Relaxed crystal structures

Y4PtGa3 (Imm2), relaxed in r2SCAN:
{"group": "Imm2", "cell": {"a": 3.963, "b": 4.341, "c": 21.805}, "sites": [["Y", "2a", 0, 0, 0], ["Y", "2a", 0, 0, 0.3929], ["Y", "2b", 0, 0.5, 0.1357], ["Y", "2b", 0, 0.5, 0.7501], ["Pt", "2a", 0, 0, 0.5302], ["Ga", "2a", 0, 0, 0.8563], ["Ga", "2b", 0, 0.5, 0.2818], ["Ga", "2b", 0, 0.5, 0.6099]]}

Sc4Ga3Ge (Imm2), relaxed in r2SCAN:
{"group": "Imm2", "cell": {"a": 3.982, "b": 3.901, "c": 20.23}, "sites": [["Sc", "2a", 0, 0, 0], ["Sc", "2a", 0, 0, 0.3892], ["Sc", "2b", 0, 0.5, 0.1383], ["Sc", "2b", 0, 0.5, 0.7494], ["Ge", "2a", 0, 0, 0.5276], ["Ga", "2a", 0, 0, 0.8596], ["Ga", "2b", 0, 0.5, 0.2798], ["Ga", "2b", 0, 0.5, 0.611]]}

Th4CdGa3 (Imm2), relaxed in r2SCAN:
{"group": "Imm2", "cell": {"a": 4.245, "b": 4.372, "c": 22.957}, "sites": [["Th", "2a", 0, 0, 0], ["Th", "2a", 0, 0, 0.3948], ["Th", "2b", 0, 0.5, 0.1509], ["Th", "2b", 0, 0.5, 0.7541], ["Cd", "2a", 0, 0, 0.5411], ["Ga", "2a", 0, 0, 0.8602], ["Ga", "2b", 0, 0.5, 0.2901], ["Ga", "2b", 0, 0.5, 0.6142]]}

Y4CdGa3 (Imm2), relaxed in r2SCAN:
{"group": "Imm2", "cell": {"a": 4.021, "b": 4.417, "c": 22.216}, "sites": [["Y", "2a", 0, 0, 0], ["Y", "2a", 0, 0, 0.3919], ["Y", "2b", 0, 0.5, 0.151], ["Y", "2b", 0, 0.5, 0.757], ["Cd", "2a", 0, 0, 0.5384], ["Ga", "2a", 0, 0, 0.8614], ["Ga", "2b", 0, 0.5, 0.2883], ["Ga", "2b", 0, 0.5, 0.6166]]}

Sc4Ga3Sn (Imm2), relaxed in r2SCAN:
{"group": "Imm2", "cell": {"a": 4.02, "b": 4.037, "c": 20.593}, "sites": [["Sc", "2a", 0, 0, 0], ["Sc", "2a", 0, 0, 0.3908], ["Sc", "2b", 0, 0.5, 0.1451], ["Sc", "2b", 0, 0.5, 0.759], ["Ga", "2a", 0, 0, 0.5262], ["Ga", "2a", 0, 0, 0.8626], ["Ga", "2b", 0, 0.5, 0.2836], ["Sn", "2b", 0, 0.5, 0.6149]]}

Y4Ga3Sn (Imm2), relaxed in r2SCAN:
{"group": "Imm2", "cell": {"a": 4.254, "b": 4.256, "c": 21.904}, "sites": [["Y", "2a", 0, 0, 0], ["Y", "2a", 0, 0, 0.3926], ["Y", "2b", 0, 0.5, 0.1461], ["Y", "2b", 0, 0.5, 0.758], ["Ga", "2a", 0, 0, 0.5304], ["Ga", "2a", 0, 0, 0.8605], ["Ga", "2b", 0, 0.5, 0.2865], ["Sn", "2b", 0, 0.5, 0.6125]]}

Th4ZnGa3 (Imm2), relaxed in r2SCAN:
{"group": "Imm2", "cell": {"a": 4.239, "b": 4.277, "c": 22.598}, "sites": [["Th", "2a", 0, 0, 0], ["Th", "2a", 0, 0, 0.3949], ["Th", "2b", 0, 0.5, 0.1438], ["Th", "2b", 0, 0.5, 0.7498], ["Zn", "2a", 0, 0, 0.5382], ["Ga", "2a", 0, 0, 0.8576], ["Ga", "2b", 0, 0.5, 0.2869], ["Ga", "2b", 0, 0.5, 0.6067]]}
